MgGaF5 (P-1)

MgGaF5 was built from MgAuF5 (P-1; itself a constructed crystal) by replacing Au by Ga.

We optimised the atoms and lattice with plane-wave PBEsol in VASP, keeping the symmetry. We then ran the hybrid r2SCANh (VASP) on the result. For comparison we relaxed it with the hybrid HSE06 (VASP) and the machine-learned potential PET-MAD-S 1.6.

Computing times, on virtual CPUs of a shared Intel Xeon server
Method | k-points | One run
PBEsol (VASP) | 8×6×5 | 3.4 min on 1 CPU
v2-sregTM (VASP) | 8×6×5 | 3.9 min on 2 CPUs
r2SCANh (VASP) | 4×3×3 | 2 min on 8 CPUs
HSE06 (VASP) | 4×3×3 | 2 min on 16 CPUs
RPA@r2SCAN (VASP) | n/a | 60 min on 16 CPUs
PET-MAD-S 1.6 | n/a | under 1 s on 1 CPU
One run is the wall time to compute the 7-atom cell from scratch, at fixed geometry with those k-points, plus any analysis of its bands, orbitals and charges, which differs between methods. Semilocal runs correct the energies, forces and stresses of HSE06 (VASP) for a coarse k-mesh, and a single run's time leaves them out. The RPA's time for a cell covers about twenty starts of its program, on the primitive cell and several k-meshes, which count as one run.

The cell's proportions changed by 25% as it relaxed. A machine-learned potential finds that this structure, once disturbed, distorts and gains at least 98 meV per atom. Relaxed with PBEsol (GPAW) in place of PBEsol (VASP), this cell has proportions that differ by 3%, so its geometry is uncertain. r2SCANh is a global hybrid on r2SCAN. The HSE06 k-mesh is coarse, which can put its gap about 0.05 eV off.

Property | Method and value
Band gap (eV) | PBEsol gives 4.37, HSE06 gives 6.83, r2SCANh gives 6.36
Formation energy (eV/atom) | PBEsol gives −2.878, HSE06 gives −3.018, PET-MAD-S 1.6 gives −3.145
Volume per atom (Å³) | PBEsol gives 12.50, HSE06 gives 12.74, PET-MAD-S 1.6 gives 12.15
Bulk modulus (GPa) | PBEsol gives 36, PET-MAD-S 1.6 gives 40
Harmonic-mean electron mass (m_e) | PBEsol gives 0.618
Long-wavelength refractive index | PBEsol gives 1.48

In PBEsol the gap is indirect; the valence edge is mainly F p; the conduction edge is mainly Ga s and F p. In GPAW, PBEsol gives a band gap of 4.02 eV.

At 0 K, PBEsol finds it unstable, with imaginary vibration at the zone centre (down to 142i cm⁻¹). The RPA's numerical error is about 5 meV per atom in a crystal with a clear gap and 15 in one without, or at times three times that, so it doesn't resolve smaller differences. In RPA@r2SCAN (VASP), at the PBEsol geometry and so with some strain energy, this crystal's formation energy from the elements is −3.070 eV/atom.

The crystal is triclinic, P-1 (No. 2), with a = 3.576 Å, b = 5.203 Å, c = 5.268 Å, α = 93.5°, β = 107.8°, γ = 108.0°. Its sites are F 1d (1/2, 0, 0), 2i (0.022, 0.293, 0.756), 2i (0.286, 0.300, 0.332); Mg 1a (0, 0, 0); Ga 1g (0, 1/2, 1/2). Mg has 6 F at 1.79 to 2.05 Å; Ga has 6 F at 1.77 to 2.29 Å.